Relaxed point defects in CaSrSiO4 (Pnma)

Each is one defect in a periodic cell, named by the atoms that it adds and removes. Nearby atoms may have rearranged, and its site needn't be the most stable one. Unless it was free, the lattice is the bulk crystal's, which may come from another functional.

Ca in place of one O atom (Ca17O63Si16Sr16, charge +4), loosely relaxed in r2SCAN:
112
Lattice="0 -7.0162 -10.171 0 7.0162 -10.171 11.7301 -7.0162 0" pbc="T T T"
O 7.711 -3.968 -19.399
Sr 2.764 -2.026 -17.999
Sr 9.156 -5.322 -17.815
Ca 6.012 -3.52 -17.801
O 0.613 -1.805 -16.845
O 10.17 -7.376 -16.578
O 1.149 1.905 -16.575
O 6.96 -5.286 -16.487
O 4.138 -3.123 -16.329
O 6.351 -1.737 -16.348
O 3.992 -0.492 -16.319
Si 4.835 -1.771 -15.682
Ca 0.695 -0.031 -15.518
Sr 3.326 -5.281 -15.414
Ca 11.659 -3.498 -15.115
Sr 8.472 -1.835 -15.135
Si 6.958 -5.342 -14.864
Ca 9.781 -6.756 -14.366
O 7.602 -6.767 -14.299
O 5.454 -5.282 -14.209
O 10.879 -8.726 -14.088
O 7.845 -4.138 -14.146
O 4.918 -1.781 -14.061
O 11.324 -5.338 -13.866
O 1.838 -3.924 -13.752
O 1.947 0.501 -13.706
O 1.753 3.125 -13.738
Si 1.084 -5.25 -13.144
Si 1.088 1.764 -13.106
Ca 5.792 -7.081 -12.776
Ca 5.864 -3.531 -12.791
Sr 2.662 -1.734 -12.835
Ca 5.931 -0.04 -12.758
Si 10.752 -8.749 -12.454
Si 10.779 -1.635 -12.266
Sr 9.037 -5.014 -12.065
O 9.918 -7.386 -12.01
O 9.987 -10.054 -11.848
O 0.481 -1.67 -11.701
O 9.973 -0.337 -11.666
O 10.034 -2.955 -11.633
O 1.003 -5.266 -11.509
O 0.922 1.776 -11.495
O 0.519 5.426 -11.514
O 6.282 -8.811 -11.371
O 6.686 -5.334 -11.411
O 6.425 -1.803 -11.365
O 6.809 1.731 -11.444
O 4.145 -3.066 -11.25
O 4.162 -0.449 -11.217
O 4.03 -7.479 -11.147
Si 4.827 -8.812 -10.591
Si 4.945 -1.765 -10.632
Sr 3.411 -5.192 -10.451
Ca 0.053 -3.47 -10.4
Sr 3.324 1.702 -10.326
Ca 11.629 -13.855 -10.172
Sr 8.382 -8.829 -10.234
Ca 11.683 -6.999 -10.232
Ca 0.106 3.601 -10.148
Sr 8.448 -1.739 -10.034
Si 6.856 -5.34 -9.786
Si 6.902 1.742 -9.823
O 7.717 -4.035 -9.264
O 7.672 -6.646 -9.203
O 7.675 0.424 -9.19
O 10.606 -8.88 -9.054
O 5.428 1.766 -9.07
O 4.986 -8.817 -8.967
O 5.389 -5.311 -9.04
O 5.047 -1.768 -9.009
O 11.249 -5.23 -8.813
O 2.057 -3.962 -8.792
O 10.78 -1.517 -8.836
O 1.698 0.342 -8.702
O 1.839 2.97 -8.684
O 11.407 -12.003 -8.647
Si 1.003 1.692 -8.077
Sr 2.765 -1.689 -7.946
Si 0.863 -4.295 -7.764
Ca 5.873 -3.537 -7.689
Ca 5.909 0.017 -7.652
Ca 5.882 -7.055 -7.635
Sr 9.2 -5.358 -7.563
Si 10.634 -9.046 -7.446
Si 10.783 -1.685 -7.224
O 0.465 -2.707 -7.149
O 9.759 -10.178 -6.655
O 10.352 -7.648 -6.672
O 9.991 -3.024 -6.702
O 0.933 1.704 -6.45
O 6.897 -5.265 -6.355
O 6.302 -1.782 -6.265
O 4.046 -3.061 -6.226
O 4.068 -0.43 -6.189
Si 4.8 -1.764 -5.559
Sr 3.412 -5.164 -5.187
Sr 8.318 -2.1 -5.165
Ca 0.078 3.484 -5.151
Ca 0.043 0.042 -5.05
Si 6.951 -5.34 -4.729
O 7.75 -6.643 -4.134
O 7.674 -4.026 -4.052
O 5.461 -5.345 -4.031
O 4.865 -1.806 -3.935
O 10.873 -8.713 -3.727
O 11.308 -5.246 -3.675
O 1.841 0.449 -3.6
Ca 5.811 -3.57 -2.579
Sr 2.577 -1.735 -2.645
Sr 9.147 -5.255 -2.466
O 4.029 -3.101 -1.023

Ca in place of one O atom (Ca17O63Si16Sr16, charge -2), loosely relaxed in r2SCAN:
112
Lattice="0 -7.0162 -10.171 0 7.0162 -10.171 11.7301 -7.0162 0" pbc="T T T"
Ca 0.072 -0.086 -20.252
O 7.73 -3.975 -19.367
Ca 6.004 -3.544 -17.767
Sr 9.27 -5.261 -17.743
Sr 2.359 -2.225 -17.597
O 9.815 -7.442 -16.759
O 0.314 -1.742 -16.655
O 6.925 -5.304 -16.479
O 4.134 -0.524 -16.492
O 0.886 1.904 -16.537
O 4.195 -3.182 -16.257
O 6.397 -1.81 -16.276
Si 4.855 -1.788 -15.692
Ca 11.685 -6.932 -15.294
Sr 3.285 -5.296 -15.298
Sr 8.468 -1.769 -15.057
Si 6.949 -5.27 -14.853
O 7.667 -6.584 -14.175
O 5.436 -5.234 -14.178
O 7.7 -3.951 -14.22
O 4.846 -1.674 -14.072
O 10.741 -8.739 -13.949
O 11.266 -5.211 -13.794
O 1.774 0.47 -13.767
O 1.767 -3.966 -13.69
O 1.805 3.125 -13.7
Si 0.981 -5.287 -13.097
Si 1.045 1.794 -13.109
Sr 2.515 -1.701 -12.875
Ca 5.888 -3.442 -12.769
Ca 5.832 0.052 -12.765
Ca 5.846 -6.953 -12.684
Sr 9.169 -5.267 -12.569
Si 10.665 -8.777 -12.326
Si 10.626 -1.756 -12.309
O 9.871 -10.083 -11.722
O 9.929 -7.451 -11.688
O 9.878 -3.082 -11.68
O 9.881 -0.444 -11.667
O 0.394 5.239 -11.655
O 0.427 -1.802 -11.616
O 0.867 -5.282 -11.479
O 0.979 1.754 -11.479
O 6.801 -5.191 -11.418
O 6.788 1.754 -11.412
O 6.368 -8.752 -11.336
O 4.083 -2.961 -11.304
O 6.322 -1.679 -11.317
O 4.065 -0.358 -11.224
O 4.157 -7.385 -11.007
Si 4.83 -1.671 -10.607
Si 4.924 -8.775 -10.536
Sr 3.151 -4.925 -10.499
Sr 3.313 1.771 -10.274
Ca 11.726 -7.051 -10.2
Ca 0.052 3.545 -10.158
Ca 11.582 -10.578 -10.122
Sr 8.426 -8.768 -10.086
Sr 8.396 -1.769 -10.058
Si 6.891 -5.252 -9.797
Si 6.917 1.738 -9.788
O 7.778 -6.518 -9.226
O 7.669 0.418 -9.166
O 5.402 -5.438 -9.086
O 7.53 -3.904 -9.117
O 4.885 -1.74 -8.982
O 5.437 1.762 -9.045
O 5.138 -8.769 -8.909
O 10.676 -8.754 -8.859
O 11.261 -5.301 -8.763
O 1.671 -3.723 -8.818
O 10.631 -1.819 -8.823
O 11.425 -12.371 -8.702
O 1.752 0.329 -8.654
O 1.81 2.918 -8.671
Ca 3.698 -6.942 -8.592
Si 1.299 -5.204 -8.006
Si 1.008 1.644 -8.03
Sr 2.541 -1.772 -7.691
Sr 9.197 -5.171 -7.566
Ca 5.687 -3.586 -7.607
Ca 5.901 -0.02 -7.618
Ca 6.37 -7.078 -7.479
Si 10.61 -8.739 -7.233
Si 10.558 -1.751 -7.203
O 9.883 -10.065 -6.587
O 9.832 -7.42 -6.61
O 9.833 -3.067 -6.538
O 0.382 -1.689 -6.535
O 0.918 1.741 -6.404
O 6.953 -5.2 -6.31
O 6.281 -1.789 -6.172
O 4.091 -0.371 -6.106
O 3.984 -3.002 -6.005
Si 4.796 -1.702 -5.443
Sr 3.264 -5.246 -5.265
Ca 11.664 -7.009 -5.075
Ca 0.004 -3.456 -5.078
Ca 11.639 -3.495 -5.027
Sr 8.38 -1.737 -4.927
Si 6.957 -5.221 -4.683
O 7.674 -6.563 -4.059
O 5.426 -5.226 -4.059
O 7.687 -3.92 -4.002
O 10.708 -8.749 -3.766
O 4.887 -1.664 -3.814
O 11.222 -5.27 -3.643
O 1.745 0.407 -3.545
Ca 5.846 -3.485 -2.577
Sr 2.552 -1.73 -2.491
Sr 9.143 -5.282 -2.371
O 4.149 -3.06 -0.987

Ca in place of one O atom (Ca17O63Si16Sr16, charge +3, atomic moments summing to 0.2 μB), loosely relaxed in r2SCAN:
112
Lattice="0 -7.0162 -10.171 0 7.0162 -10.171 11.7301 -7.0162 0" pbc="T T T"
O 7.699 -3.977 -19.406
Sr 2.745 -1.959 -18.042
Sr 9.154 -5.313 -17.822
Ca 5.984 -3.511 -17.813
O 0.586 -1.865 -16.832
O 10.167 -7.389 -16.589
O 6.956 -5.274 -16.497
O 4.137 -3.126 -16.334
O 6.343 -1.739 -16.348
O 3.996 -0.491 -16.281
Si 4.83 -1.786 -15.674
Ca 0.735 -0.018 -15.625
Sr 3.325 -5.263 -15.42
Ca 11.66 -3.478 -15.103
Sr 8.455 -1.836 -15.129
Si 6.967 -5.337 -14.875
Ca 9.807 -6.761 -14.392
O 7.628 -6.761 -14.326
O 5.465 -5.293 -14.218
O 10.869 -8.734 -14.085
O 7.845 -4.134 -14.149
O 4.921 -1.816 -14.05
O 11.321 -5.328 -13.87
O 1.826 -3.931 -13.766
O 1.932 0.49 -13.741
O 1.766 3.12 -13.735
Si 1.077 -5.258 -13.146
Si 1.09 1.757 -13.121
Ca 5.836 -7.089 -12.788
Ca 5.837 -3.571 -12.756
Sr 2.654 -1.757 -12.833
Ca 5.918 -0.064 -12.753
Si 10.745 -8.747 -12.452
Si 10.774 -1.612 -12.262
Sr 9.058 -4.994 -12.083
O 9.918 -7.376 -12.015
O 9.975 -10.048 -11.847
O 0.475 -1.665 -11.705
O 10.03 -2.943 -11.642
O 9.983 -0.327 -11.634
O 0.993 -5.263 -11.518
O 0.928 1.765 -11.508
O 0.524 5.408 -11.547
O 6.327 -8.841 -11.397
O 6.738 -5.349 -11.415
O 6.403 -1.824 -11.356
O 6.796 1.706 -11.443
O 4.122 -7.473 -11.222
O 4.121 -3.098 -11.219
O 4.141 -0.47 -11.215
Si 4.869 -8.808 -10.617
Si 4.921 -1.79 -10.621
Ca 0.057 -3.477 -10.405
Sr 3.356 -5.278 -10.346
Sr 3.322 1.71 -10.332
Sr 8.39 -8.835 -10.213
Ca 11.683 -6.997 -10.231
Ca 0.02 -6.873 -10.074
Ca 0.11 3.623 -10.146
Sr 8.456 -1.725 -10.048
Si 6.884 -5.341 -9.789
Si 6.889 1.733 -9.822
O 7.737 -4.033 -9.264
O 7.686 -6.65 -9.192
O 7.66 0.42 -9.18
O 5.415 1.76 -9.071
O 10.609 -8.852 -9.049
O 5.028 -8.806 -8.994
O 5.417 -5.305 -9.05
O 5.041 -1.762 -8.998
O 11.252 -5.22 -8.815
O 1.993 -3.851 -8.808
O 10.728 -1.577 -8.827
O 1.704 0.357 -8.714
O 1.847 2.979 -8.69
O 11.373 -11.939 -8.626
Si 1.01 1.707 -8.084
Sr 2.763 -1.667 -7.941
Si 0.847 -4.254 -7.753
Ca 5.886 -3.534 -7.702
Ca 5.906 0.019 -7.65
Ca 5.863 -7.051 -7.636
Sr 9.2 -5.355 -7.556
Si 10.619 -9.02 -7.44
Si 10.764 -1.721 -7.215
O 0.447 -2.651 -7.115
O 9.733 -10.154 -6.664
O 10.321 -7.622 -6.667
O 9.955 -3.043 -6.666
O 0.934 1.696 -6.457
O 1.132 -5.025 -6.372
O 6.893 -5.272 -6.346
O 6.313 -1.782 -6.271
O 4.058 -3.059 -6.236
O 4.078 -0.429 -6.175
Si 4.812 -1.767 -5.56
Sr 3.418 -5.161 -5.214
Sr 8.307 -2.111 -5.132
Ca 0.04 0.041 -5.058
Ca 0.068 3.476 -5.147
Si 6.949 -5.355 -4.72
O 7.741 -6.658 -4.118
O 5.454 -5.36 -4.029
O 7.675 -4.045 -4.04
O 4.89 -1.821 -3.939
O 10.847 -8.69 -3.73
O 11.301 -5.257 -3.681
O 1.839 0.447 -3.611
Ca 5.817 -3.589 -2.583
Sr 2.595 -1.723 -2.632
Sr 9.161 -5.273 -2.436
O 4.054 -3.098 -1.03

Ca in place of one O atom (Ca17O63Si16Sr16, charge -1, atomic moments summing to 0.4 μB), loosely relaxed in r2SCAN:
112
Lattice="0 -7.0162 -10.171 0 7.0162 -10.171 11.7301 -7.0162 0" pbc="T T T"
Ca 0.068 -0.087 -20.262
O 7.713 -3.963 -19.355
Ca 5.988 -3.542 -17.768
Sr 9.228 -5.255 -17.725
Sr 2.386 -2.252 -17.582
O 9.831 -7.437 -16.762
O 0.333 -1.739 -16.66
O 0.91 1.897 -16.568
O 6.898 -5.303 -16.472
O 4.134 -0.537 -16.478
O 6.41 -1.81 -16.284
O 4.2 -3.186 -16.237
Si 4.873 -1.793 -15.683
Ca 11.694 -6.943 -15.294
Sr 3.286 -5.308 -15.294
Ca 11.64 -10.51 -15.194
Sr 8.48 -1.766 -15.044
Si 6.933 -5.269 -14.846
O 7.654 -6.584 -14.173
O 5.424 -5.231 -14.16
O 7.695 -3.951 -14.222
O 4.87 -1.668 -14.066
O 10.748 -8.739 -13.951
O 11.262 -5.214 -13.812
O 1.776 0.469 -13.778
O 1.78 -3.976 -13.673
O 1.806 3.112 -13.715
Si 0.984 -5.296 -13.096
Si 1.037 1.787 -13.12
Sr 2.527 -1.696 -12.885
Ca 5.904 -3.435 -12.766
Ca 5.843 0.059 -12.755
Ca 5.841 -6.955 -12.684
Sr 9.167 -5.267 -12.573
Si 10.673 -8.775 -12.328
Si 10.652 -1.753 -12.299
O 9.884 -10.084 -11.72
O 9.929 -7.453 -11.694
O 9.889 -3.075 -11.681
O 0.437 -1.797 -11.62
O 9.916 -0.436 -11.648
O 0.42 5.235 -11.632
O 0.876 -5.299 -11.473
O 0.965 1.747 -11.491
O 6.792 -5.196 -11.421
O 6.79 1.767 -11.406
O 6.342 -8.728 -11.323
O 4.093 -2.959 -11.314
O 6.332 -1.676 -11.315
O 4.071 -0.359 -11.227
O 4.103 -7.375 -10.986
Sr 3.166 -4.929 -10.55
Si 4.838 -1.67 -10.61
Si 4.897 -8.758 -10.523
Sr 3.305 1.768 -10.284
Ca 11.722 -7.052 -10.2
Ca 0.032 3.52 -10.168
Ca 11.6 -10.562 -10.134
Sr 8.427 -8.768 -10.096
Sr 8.402 -1.765 -10.049
Si 6.885 -5.256 -9.801
Si 6.909 1.747 -9.783
O 7.766 -6.521 -9.223
O 7.666 0.426 -9.164
O 5.387 -5.437 -9.1
O 7.525 -3.908 -9.121
O 4.885 -1.747 -8.985
O 5.426 1.765 -9.044
O 10.681 -8.765 -8.86
O 5.131 -8.745 -8.898
O 11.252 -5.306 -8.763
O 1.706 -3.785 -8.803
O 10.664 -1.807 -8.825
O 11.358 -12.355 -8.725
O 1.75 0.333 -8.656
O 1.796 2.924 -8.688
Ca 3.688 -6.909 -8.535
Si 1.207 -5.234 -8.044
Si 1.002 1.647 -8.036
Sr 2.545 -1.776 -7.702
Sr 9.191 -5.17 -7.56
Ca 5.69 -3.593 -7.602
Ca 5.891 -0.021 -7.621
Ca 6.363 -7.058 -7.467
Si 10.613 -8.744 -7.234
Si 10.575 -1.746 -7.205
O 9.885 -10.068 -6.583
O 9.828 -7.428 -6.616
O 9.845 -3.062 -6.546
O 0.387 -1.692 -6.54
O 0.923 1.755 -6.41
O 6.953 -5.194 -6.299
O 6.28 -1.79 -6.177
O 4.081 -0.38 -6.11
O 3.982 -3.005 -6.016
Si 4.795 -1.707 -5.447
Sr 3.285 -5.247 -5.261
Ca 11.667 -7.006 -5.083
Ca 0.009 -3.458 -5.087
Sr 8.38 -1.735 -4.933
Si 6.957 -5.214 -4.672
O 7.678 -6.557 -4.053
O 5.428 -5.218 -4.04
O 7.69 -3.914 -3.995
O 10.735 -8.745 -3.756
O 4.885 -1.67 -3.818
O 11.227 -5.272 -3.641
O 1.75 0.401 -3.544
Ca 5.852 -3.474 -2.562
Sr 2.558 -1.75 -2.536
Sr 9.145 -5.28 -2.369
O 4.129 -3.046 -0.977

Si in place of one O atom (Ca16O63Si17Sr16, charge +2), loosely relaxed in r2SCAN:
112
Lattice="0 -7.0162 -10.171 0 7.0162 -10.171 11.7301 -7.0162 0" pbc="T T T"
Sr 3.463 -2.848 -18.682
Sr 9.224 -5.296 -17.76
Si 2.02 -0.539 -17.674
Ca 6.313 -3.411 -17.643
O 0.687 -1.364 -16.817
O 9.983 -7.416 -16.723
O 6.982 -5.269 -16.512
O 3.443 -0.61 -16.515
O 4.14 -3.205 -16.409
O 6.063 -1.48 -16.346
O 0.716 1.982 -16.329
Si 4.546 -1.757 -15.782
Sr 3.281 -5.338 -15.374
Ca 0.149 -3.503 -15.26
Ca 11.589 -6.907 -15.07
Ca 11.555 -3.39 -15.089
Sr 8.363 -1.653 -15.145
Si 6.988 -5.231 -14.888
O 5.453 -5.257 -14.265
O 7.649 -3.862 -14.267
O 7.762 -6.523 -14.23
O 4.576 -1.649 -14.171
O 10.862 -8.845 -13.924
O 11.213 -5.168 -13.678
O 1.867 -3.982 -13.727
O 1.736 0.494 -13.691
O 1.787 3.13 -13.641
Si 1.057 -5.274 -13.1
Si 1.002 1.817 -13.036
Ca 5.915 -6.965 -12.826
Ca 5.791 -3.473 -12.825
Sr 2.483 -1.742 -12.803
Ca 5.782 0.014 -12.785
Sr 9.102 -5.233 -12.495
Si 10.709 -8.858 -12.294
Si 10.614 -1.71 -12.282
O 9.945 -10.159 -11.653
O 9.937 -7.512 -11.745
O 9.841 -3.013 -11.655
O 6.49 -8.764 -11.555
O 9.935 -0.365 -11.609
O 0.411 5.228 -11.646
O 1.018 -5.292 -11.462
O 0.452 -1.848 -11.535
O 6.765 -5.142 -11.437
O 6.296 -1.745 -11.379
O 0.94 1.755 -11.417
O 6.647 1.774 -11.389
O 4.041 -0.464 -11.257
O 4.272 -7.379 -11.179
O 4.052 -3.075 -11.237
Si 5.118 -8.684 -10.666
Si 4.826 -1.762 -10.617
Sr 3.382 -5.205 -10.353
Sr 3.238 1.568 -10.384
Ca 11.656 -7.084 -10.19
Sr 8.434 -8.737 -10.081
Ca 0.012 -3.598 -10.1
Ca 11.633 -3.525 -10.144
Sr 8.364 -1.668 -10.067
Si 6.908 -5.141 -9.815
Si 6.811 1.824 -9.767
O 7.741 -10.969 -9.208
O 7.709 -6.456 -9.232
O 7.519 0.469 -9.153
O 5.523 -8.703 -9.083
O 5.417 -5.169 -9.083
O 7.664 -3.84 -9.149
O 4.905 -1.721 -8.993
O 5.345 1.982 -8.96
O 10.794 -1.656 -8.865
O 10.749 -8.852 -8.841
O 11.167 -5.38 -8.75
O 1.662 2.869 -8.766
O 1.718 0.288 -8.681
O 11.453 -12.486 -8.649
O 1.954 -4.188 -8.509
Si 0.934 1.592 -8.062
Ca 5.953 -6.902 -7.743
Si 1.071 -5.317 -7.71
Sr 2.523 -1.827 -7.699
Ca 5.859 -3.439 -7.635
Ca 5.808 0.064 -7.621
Sr 9.153 -5.182 -7.493
Si 10.802 -1.62 -7.256
Si 10.616 -8.779 -7.218
O 9.782 -10.062 -6.598
O 9.861 -7.432 -6.635
O 10.24 -2.997 -6.591
O 0.371 -1.775 -6.483
O 6.83 -5.231 -6.35
O 0.927 1.688 -6.436
O 6.321 -1.697 -6.169
O 4.023 -0.447 -6.151
O 4.075 -3.073 -6.111
Si 4.807 -1.736 -5.492
Ca 11.669 -6.997 -5.074
Sr 3.174 -5.154 -5.145
Sr 8.472 -1.742 -4.96
Si 6.871 -5.242 -4.725
O 7.617 -6.544 -4.055
O 5.346 -5.266 -4.073
O 7.622 -3.922 -4.095
O 4.844 -1.723 -3.866
O 10.607 -8.654 -3.734
O 11.289 -5.208 -3.63
O 1.776 0.402 -3.556
Ca 5.816 -3.521 -2.623
Sr 2.601 -1.717 -2.563
Sr 9.113 -5.245 -2.43
O 4.165 -2.978 -0.852
Ca 0.041 -0.046 -0.071

Si in place of one O atom (Ca16O63Si17Sr16, charge +4), loosely relaxed in r2SCAN:
112
Lattice="0 -7.0162 -10.171 0 7.0162 -10.171 11.7301 -7.0162 0" pbc="T T T"
O 7.634 -3.958 -19.323
Sr 2.367 -2.097 -17.946
Ca 5.904 -3.592 -17.795
Sr 9.121 -5.265 -17.685
O 9.943 -7.381 -16.791
O 0.472 -1.673 -16.67
O 4.552 -0.244 -16.726
O 6.829 -5.267 -16.463
O 1.114 1.839 -16.504
O 4.03 -2.901 -16.417
O 6.47 -1.955 -16.297
Si 4.936 -1.693 -15.806
Sr 3.239 -5.26 -15.397
Ca 11.7 -10.489 -15.228
Ca 11.667 -6.988 -15.206
Sr 8.533 -1.929 -14.869
Si 6.868 -5.284 -14.833
O 7.594 -6.61 -14.19
O 5.347 -5.229 -14.174
O 4.793 -1.481 -14.223
O 7.635 -4.006 -14.133
O 10.767 -8.766 -13.956
O 11.241 -5.221 -13.822
O 1.769 0.448 -13.782
O 1.796 -3.959 -13.712
O 1.799 3.072 -13.693
Si 0.993 -5.277 -13.142
Si 1.01 1.748 -13.112
Sr 2.547 -1.704 -12.867
Ca 5.778 -7.025 -12.771
Ca 5.87 0.052 -12.76
Ca 5.837 -3.508 -12.718
Sr 9.144 -5.334 -12.573
Si 10.69 -8.804 -12.335
Si 10.666 -1.783 -12.299
O 9.945 -10.133 -11.704
O 9.917 -7.499 -11.702
O 9.881 -3.099 -11.705
O 9.868 -0.473 -11.694
O 0.457 -1.8 -11.62
O 0.424 5.251 -11.581
O 0.914 -5.315 -11.499
O 0.922 1.693 -11.493
O 6.784 1.757 -11.397
O 6.458 -5.355 -11.256
O 4.076 -3.002 -11.268
O 6.335 -1.727 -11.348
O 4.088 -0.394 -11.258
O 6.218 -8.674 -11.166
O 3.937 -7.345 -11.24
O 3.959 4.043 -10.986
Si 4.704 -8.617 -10.57
Sr 3.257 -5.092 -10.619
Si 4.844 -1.696 -10.614
Ca 11.593 -0.025 -10.271
Sr 3.266 1.708 -10.317
Ca 11.697 -10.544 -10.238
Ca 11.7 -7.087 -10.187
Ca 11.721 -3.573 -10.244
Sr 8.438 -8.833 -10.141
Sr 8.368 -1.787 -10.039
Si 6.875 1.727 -9.774
Si 6.807 -5.43 -9.686
O 7.661 0.421 -9.155
O 7.762 -6.62 -9.14
O 7.397 -4.022 -9.118
O 5.382 1.734 -9.051
O 4.908 -1.754 -8.987
O 10.682 -8.904 -8.859
O 4.726 -8.349 -8.892
O 10.844 -1.737 -8.852
O 11.235 -5.315 -8.801
O 11.503 -12.432 -8.673
O 5.329 -5.698 -8.748
O 1.932 -3.936 -8.73
O 1.754 0.371 -8.671
O 1.755 2.964 -8.738
Si 4.241 -6.859 -8.189
Si 0.985 1.678 -8.069
Si 1.096 -4.996 -7.894
Sr 2.559 -1.675 -7.698
Sr 9.252 -4.992 -7.622
Ca 5.747 -3.508 -7.571
Ca 5.857 -0.031 -7.613
Si 10.558 -8.814 -7.237
Si 10.708 -1.676 -7.227
Ca 7.228 -7.1 -6.97
O 9.628 -7.532 -6.7
O 9.949 -2.986 -6.601
O 0.334 -1.683 -6.557
O 9.919 -10.157 -6.524
O 0.882 1.776 -6.447
O 7 -4.984 -6.265
O 6.27 -1.786 -6.164
O 3.979 -3.057 -6.081
O 4.043 -0.423 -6.079
Si 4.778 -1.756 -5.449
Ca 11.641 -6.973 -5.116
Sr 3.339 -5.208 -5.073
Ca 0.026 -3.436 -5.025
Sr 8.41 -1.737 -4.971
Si 6.964 -5.108 -4.64
O 7.658 -6.555 -4.234
O 5.453 -5.16 -3.981
O 7.704 -3.865 -3.886
O 4.85 -1.783 -3.821
O 10.809 -8.753 -3.748
O 11.225 -5.24 -3.66
O 1.735 0.426 -3.621
Sr 2.505 -1.735 -2.688
Sr 9.135 -5.267 -2.406
Ca 5.837 -3.468 -2.441

Si in place of one O atom (Ca16O63Si17Sr16, charge +6), loosely relaxed in r2SCAN:
112
Lattice="0 -7.0162 -10.171 0 7.0162 -10.171 11.7301 -7.0162 0" pbc="T T T"
O 7.606 -3.885 -19.358
Sr 2.585 -2.071 -18.261
Sr 9.078 -5.277 -17.844
Ca 5.86 -3.438 -17.804
Si 11.04 -8.536 -17.31
O 10.055 -7.356 -16.816
O 1.422 1.354 -16.689
O 6.913 -5.142 -16.517
O 3.843 -3.018 -16.385
O 5.935 -1.478 -16.321
O 0.766 -1.276 -16.317
O 3.284 -0.456 -16.063
Si 1.696 -0.031 -15.836
Si 4.487 -1.737 -15.627
Sr 3.331 -5.281 -15.398
Ca 0.163 -3.5 -15.186
Sr 8.314 -1.741 -15.227
Ca 11.336 -3.355 -14.961
Si 7.027 -5.223 -14.897
Ca 10.165 -6.903 -14.562
O 7.913 -6.526 -14.35
O 1.504 0.379 -14.255
O 5.518 -5.321 -14.229
O 7.71 -3.891 -14.187
O 10.569 -9.018 -14
O 4.636 -1.735 -14.035
O 1.669 3.042 -13.866
O 11.099 -5.152 -13.71
O 1.925 -3.95 -13.686
Si 0.931 1.721 -13.267
Si 1.144 -5.265 -13.087
Ca 5.917 -7.055 -12.794
Ca 5.782 -3.511 -12.809
Ca 5.878 0.007 -12.773
Sr 2.54 -1.75 -12.71
Si 10.578 -8.898 -12.376
Sr 8.997 -5.047 -12.257
Si 10.681 -1.624 -12.199
O 9.883 -7.463 -11.945
O 0.364 -1.826 -11.727
O 1.118 1.447 -11.706
O 9.855 -10.158 -11.638
O 9.97 -2.958 -11.555
O 0.487 5.353 -11.591
O 1.103 -5.308 -11.456
O 9.961 -0.33 -11.487
O 6.71 -5.253 -11.406
O 6.362 -1.764 -11.412
O 6.753 1.771 -11.438
O 6.307 -8.76 -11.31
O 4.111 -0.406 -11.257
O 4.054 -7.43 -11.23
O 4.082 -3.011 -11.221
Si 4.818 -8.749 -10.609
Si 4.899 -1.708 -10.643
Sr 3.481 -5.164 -10.472
Ca 0.016 -3.591 -10.354
Ca 11.686 -7.106 -10.262
Sr 3.326 1.706 -10.341
Ca 0.028 -6.884 -10.186
Ca 0.081 3.544 -10.179
Sr 8.4 -8.797 -10.121
Sr 8.314 -1.676 -10.078
Si 6.915 -5.234 -9.79
Si 6.833 1.819 -9.814
O 7.712 -6.554 -9.185
O 7.749 -3.937 -9.206
O 7.603 0.491 -9.203
O 5.437 -5.213 -9.054
O 5.359 1.845 -9.058
O 10.758 -9.037 -8.977
O 4.873 -8.696 -8.967
O 5.035 -1.686 -9.023
O 11.246 -5.301 -8.881
O 2.123 -4.131 -8.683
O 1.679 0.278 -8.694
O 1.807 2.893 -8.734
O 11.446 -12.186 -8.56
O 11.67 -1.532 -8.628
Si 0.977 1.625 -8.087
Sr 2.744 -1.742 -7.953
Ca 5.937 -6.95 -7.748
Si 0.934 -4.555 -7.709
Ca 5.912 -3.434 -7.72
Ca 5.864 0.109 -7.657
Sr 9.264 -5.261 -7.581
Si 10.726 -9.201 -7.381
O 0.489 -3.085 -6.955
O 10.386 -2.942 -6.711
O 9.706 -10.202 -6.597
O 10.559 -7.783 -6.629
O 0.887 1.722 -6.46
O 6.913 -5.222 -6.372
O 4.114 -2.953 -6.298
O 6.344 -1.665 -6.263
O 4.057 -0.372 -6.196
Si 4.843 -1.664 -5.575
Sr 8.408 -2.094 -5.267
Sr 3.484 -4.762 -5.093
Ca 0.024 0.102 -4.981
Si 6.963 -5.289 -4.742
O 7.715 -6.61 -4.135
O 7.704 -3.986 -4.082
O 5.461 -5.284 -4.048
O 4.882 -1.802 -3.953
O 10.644 -8.589 -3.661
O 11.352 -5.203 -3.571
O 1.853 0.434 -3.595
Sr 2.595 -1.712 -2.66
Ca 5.919 -3.504 -2.548
Sr 9.134 -5.285 -2.44
O 4.024 -3.05 -1.022
